Relaxed surfaces of In5Ni13N4Pd4Zn2 (P4/mmm)

Miller indices refer to the conventional cell with roughly a = 3.9 Å, c = 22.8 Å. A slab's termination, or an adsorbate's site, needn't be the most stable one. Unless it was free, the lattice is the bulk crystal's, which may come from another functional.

A (001) slab (5 In, 4 N, 13 Ni, 4 Pd and 2 Zn atoms), relaxed in r2SCAN with the first 13 atoms held:
28
Lattice="3.8773 0 0 0 3.8773 0 0 0 35.2001" pbc="T T F"
In 0 0 12.875
Ni 1.939 1.939 12.882
Ni 1.939 0 14.778
Ni 0 1.939 14.778
N 1.939 1.939 14.769
Ni 1.939 1.939 16.62
In 0 0 16.734
Pd 1.939 0 18.688
Pd 0 1.939 18.688
Zn 0 0 20.453
Zn 1.939 1.939 20.453
Pd 1.939 0 22.217
Pd 0 1.939 22.217
N 1.939 1.939 7.164
Ni 1.939 0 7.255
Ni 0 1.939 7.255
In 0 0 9.038
Ni 1.939 1.939 9.067
Ni 1.939 0 10.968
Ni 0 1.939 10.968
N 1.939 1.939 10.974
In 0 0 24.17
Ni 1.939 1.939 24.267
Ni 1.939 0 26.105
Ni 0 1.939 26.105
N 1.939 1.939 26.101
Ni 1.939 1.939 27.908
In 0 0 28.199

A (001) slab (5 In, 4 N, 13 Ni, 4 Pd and 2 Zn atoms), relaxed in r2SCAN with the first 13 atoms held:
28
Lattice="3.8773 0 0 0 3.8773 0 0 0 35.2091" pbc="T T F"
Ni 1.939 0 12.879
Ni 0 1.939 12.879
N 1.939 1.939 12.87
Ni 1.939 1.939 14.721
In 0 0 14.835
Pd 1.939 0 16.789
Pd 0 1.939 16.789
Zn 0 0 18.553
Zn 1.939 1.939 18.553
Pd 1.939 0 20.318
Pd 0 1.939 20.318
In 0 0 22.272
Ni 1.939 1.939 22.386
In 0 0 6.955
Ni 1.939 1.939 7.258
Ni 1.939 0 9.075
Ni 0 1.939 9.075
N 1.939 1.939 9.066
In 0 0 10.956
Ni 1.939 1.939 10.977
Ni 1.939 0 24.233
Ni 0 1.939 24.233
N 1.939 1.939 24.229
Ni 1.939 1.939 26.129
In 0 0 26.161
Ni 1.939 0 27.946
Ni 0 1.939 27.946
N 1.939 1.939 28.045

A (100) slab (15 In, 12 N, 39 Ni, 12 Pd and 6 Zn atoms), relaxed in r2SCAN with the first 28 atoms held:
84
Lattice="3.8773 0 0 0 22.7667 0 0 0 24.0331" pbc="T T F"
In 0 0 11.047
Ni 1.939 1.899 11.047
In 0 3.806 11.047
Ni 1.939 5.709 11.047
In 0 7.665 11.047
Pd 1.939 9.619 11.047
Zn 0 11.383 11.047
Pd 1.939 13.148 11.047
In 0 15.102 11.047
Ni 1.939 17.058 11.047
In 0 18.961 11.047
Ni 1.939 20.867 11.047
Ni 1.939 0 12.986
Ni 0 1.899 12.986
N 1.939 1.898 12.986
Ni 1.939 3.812 12.986
Ni 0 5.709 12.986
N 1.939 5.7 12.986
Ni 1.939 7.551 12.986
Pd 0 9.619 12.986
Zn 1.939 11.383 12.986
Pd 0 13.148 12.986
Ni 1.939 15.216 12.986
Ni 0 17.058 12.986
N 1.939 17.067 12.986
Ni 1.939 18.954 12.986
Ni 0 20.867 12.986
N 1.939 20.869 12.986
In 0 0 6.989
In 0 3.794 6.993
Zn 0 11.383 7.018
In 0 18.973 6.993
In 0 7.602 7.072
Pd 1.939 9.588 7.096
Pd 1.939 13.178 7.096
In 0 15.165 7.072
Ni 1.939 1.901 7.325
Ni 1.939 5.632 7.333
Ni 1.939 17.134 7.333
Ni 1.939 20.865 7.325
Pd 0 9.625 9.041
Zn 1.939 11.383 9.028
Pd 0 13.142 9.041
Ni 0 1.89 9.128
N 1.939 1.894 9.143
Ni 1.939 7.56 9.063
Ni 1.939 15.206 9.063
Ni 0 20.876 9.128
N 1.939 20.872 9.143
Ni 1.939 0 9.162
Ni 1.939 3.802 9.185
Ni 0 5.714 9.156
N 1.939 5.697 9.153
Ni 0 17.052 9.156
N 1.939 17.07 9.153
Ni 1.939 18.965 9.185
In 0 0 14.928
Ni 1.939 1.878 14.901
In 0 3.776 14.903
Ni 1.939 5.649 14.89
Ni 1.939 17.118 14.89
In 0 18.991 14.903
Ni 1.939 20.888 14.901
In 0 7.702 14.967
Pd 1.939 9.66 15.019
Pd 1.939 13.107 15.019
In 0 15.064 14.967
Zn 0 11.383 15.066
Ni 1.939 0 16.731
Ni 0 1.901 16.748
Ni 1.939 3.764 16.712
Ni 0 5.636 16.721
Ni 1.939 7.444 16.707
Ni 1.939 15.323 16.707
Ni 0 17.131 16.721
Ni 1.939 19.003 16.712
Ni 0 20.865 16.748
N 1.939 1.881 16.832
N 1.939 5.637 16.826
N 1.939 17.13 16.826
N 1.939 20.886 16.832
Pd 0 9.602 16.995
Pd 0 13.164 16.995
Zn 1.939 11.383 17.057

A (101) slab (15 In, 12 N, 39 Ni, 12 Pd and 6 Zn atoms), relaxed in r2SCAN with the first 34 atoms held:
84
Lattice="3.8773 0 0 0 23.0945 0 0 0 27.0614" pbc="T T F"
Ni 1.939 6.467 11.307
In 0 18.041 11.312
Ni 1.939 19.92 11.632
Pd 0 8.506 11.654
Zn 1.939 10.245 11.951
In 0 21.793 11.951
Pd 0 11.985 12.247
Ni 1.939 0.571 12.27
In 0 2.45 12.59
Ni 1.939 14.024 12.594
Ni 1.939 4.326 12.909
Ni 0 15.839 12.903
N 1.939 15.848 12.905
In 0 6.254 13.237
Ni 1.939 17.709 13.222
Ni 0 19.595 13.543
N 1.939 19.597 13.543
Pd 1.939 8.18 13.566
Zn 0 9.92 13.862
Ni 1.939 21.467 13.862
Ni 0 0.245 14.181
N 1.939 0.243 14.18
Pd 1.939 11.66 14.158
Ni 1.939 2.131 14.502
In 0 13.586 14.486
Ni 0 4.001 14.82
N 1.939 3.992 14.819
Ni 1.939 15.514 14.814
Ni 1.939 5.816 15.129
In 0 17.39 15.134
Pd 0 7.855 15.477
Ni 1.939 19.269 15.454
Zn 1.939 9.594 15.773
In 0 21.142 15.773
In 0 19.671 6.652
Ni 1.939 18.22 7.139
Ni 1.939 20.673 7.977
In 0 22.605 7.96
N 1.939 16.957 8.38
Ni 0 17.044 8.531
Ni 1.939 1.269 8.614
In 0 3.162 8.57
Ni 1.939 15.312 8.985
Ni 1.939 4.904 9.239
In 0 6.878 9.336
Ni 1.939 18.393 9.588
Pd 1.939 8.817 9.732
Ni 0 20.285 9.728
N 1.939 20.283 9.778
Zn 0 10.599 9.954
Ni 1.939 22.14 10.091
Pd 1.939 12.361 10.295
Ni 0 0.916 10.39
N 1.939 0.913 10.4
In 0 14.3 10.42
Ni 1.939 2.772 10.763
Ni 0 4.647 11.039
N 1.939 4.633 11.04
Ni 1.939 16.196 11.134
Pd 0 11.307 16.093
Ni 1.939 23.002 16.065
In 0 1.769 16.386
Ni 1.939 13.492 16.565
Ni 1.939 3.607 16.686
N 1.939 15.312 16.716
Ni 0 15.195 16.751
Ni 1.939 17.146 16.909
In 0 5.584 17.087
Ni 0 18.988 17.253
N 1.939 18.976 17.349
Pd 1.939 7.489 17.461
Ni 1.939 20.848 17.561
Zn 0 9.169 17.753
Ni 0 22.703 17.889
N 1.939 22.674 17.97
Pd 1.939 10.934 18.056
Ni 1.939 1.45 18.17
In 0 12.815 18.343
Ni 0 3.287 18.5
N 1.939 3.27 18.601
Ni 1.939 5.067 18.791
Pd 0 7.067 19.408
Zn 1.939 8.734 19.773
Pd 0 10.382 19.941

A (102) slab (15 In, 12 N, 39 Ni, 12 Pd and 6 Zn atoms), relaxed in r2SCAN with the first 43 atoms held:
84
Lattice="3.8773 0 0 0 24.0511 0 0 0 27.7906" pbc="T T F"
Pd 0 10.571 11.415
In 0 4.755 11.482
In 0 16.698 11.454
Ni 0 22.724 11.458
N 1.939 22.722 11.458
Ni 1.939 0.484 12.075
Pd 1.939 6.605 12.112
Ni 1.939 12.528 12.081
Ni 1.939 18.503 12.068
Ni 0 2.279 12.686
N 1.939 2.27 12.684
Zn 0 8.275 12.681
Ni 0 14.272 12.675
N 1.939 14.28 12.678
In 0 20.301 12.681
Pd 1.939 9.946 13.25
Ni 1.939 4.022 13.28
Ni 1.939 16.067 13.287
Ni 1.939 22.099 13.293
Pd 0 5.98 13.947
In 0 11.795 13.88
Ni 0 17.878 13.904
N 1.939 17.88 13.904
In 0 23.904 13.908
Ni 1.939 1.654 14.522
Zn 1.939 7.65 14.516
Ni 1.939 13.647 14.51
Ni 1.939 19.676 14.516
Pd 0 9.321 15.085
In 0 15.448 15.124
Ni 0 21.474 15.128
N 1.939 21.472 15.128
In 0 3.505 15.152
Ni 1.939 17.253 15.739
Ni 1.939 23.284 15.745
Pd 1.939 5.355 15.782
Ni 1.939 11.278 15.752
Ni 0 13.022 16.345
N 1.939 13.03 16.348
Ni 0 1.029 16.357
N 1.939 1.02 16.354
Zn 0 7.025 16.351
In 0 19.051 16.351
In 0 19.09 7.081
Ni 1.939 17.586 7.33
N 1.939 16.135 8.337
Ni 0 16.204 8.506
Ni 1.939 19.833 8.573
Ni 1.939 14.423 8.705
In 0 21.732 8.843
Pd 1.939 11.539 9.682
Ni 1.939 17.323 9.787
Ni 1.939 23.357 9.754
In 0 1.189 10.022
In 0 13.296 9.992
Ni 0 19.153 10.241
Pd 0 7.432 10.321
N 1.939 19.152 10.29
Zn 1.939 9.058 10.663
Ni 1.939 20.929 10.893
Ni 1.939 2.821 10.958
Ni 1.939 14.93 10.996
Ni 1.939 14.847 16.825
Ni 1.939 20.799 16.921
Ni 1.939 2.748 17.002
Pd 1.939 8.668 16.989
Ni 0 16.64 17.453
N 1.939 16.593 17.541
In 0 22.579 17.522
In 0 10.478 17.559
Pd 0 4.663 17.668
Ni 1.939 0.252 18.097
Ni 1.939 18.402 18.056
Zn 1.939 6.313 18.278
Ni 0 20.193 18.689
Pd 0 7.851 18.816
N 1.939 20.119 18.751
In 0 2.191 18.953
Ni 1.939 21.911 19.228
Pd 1.939 4.001 19.578
Ni 0 23.614 19.867
N 1.939 23.598 19.954
Zn 0 5.607 20.057
Ni 1.939 1.277 20.325
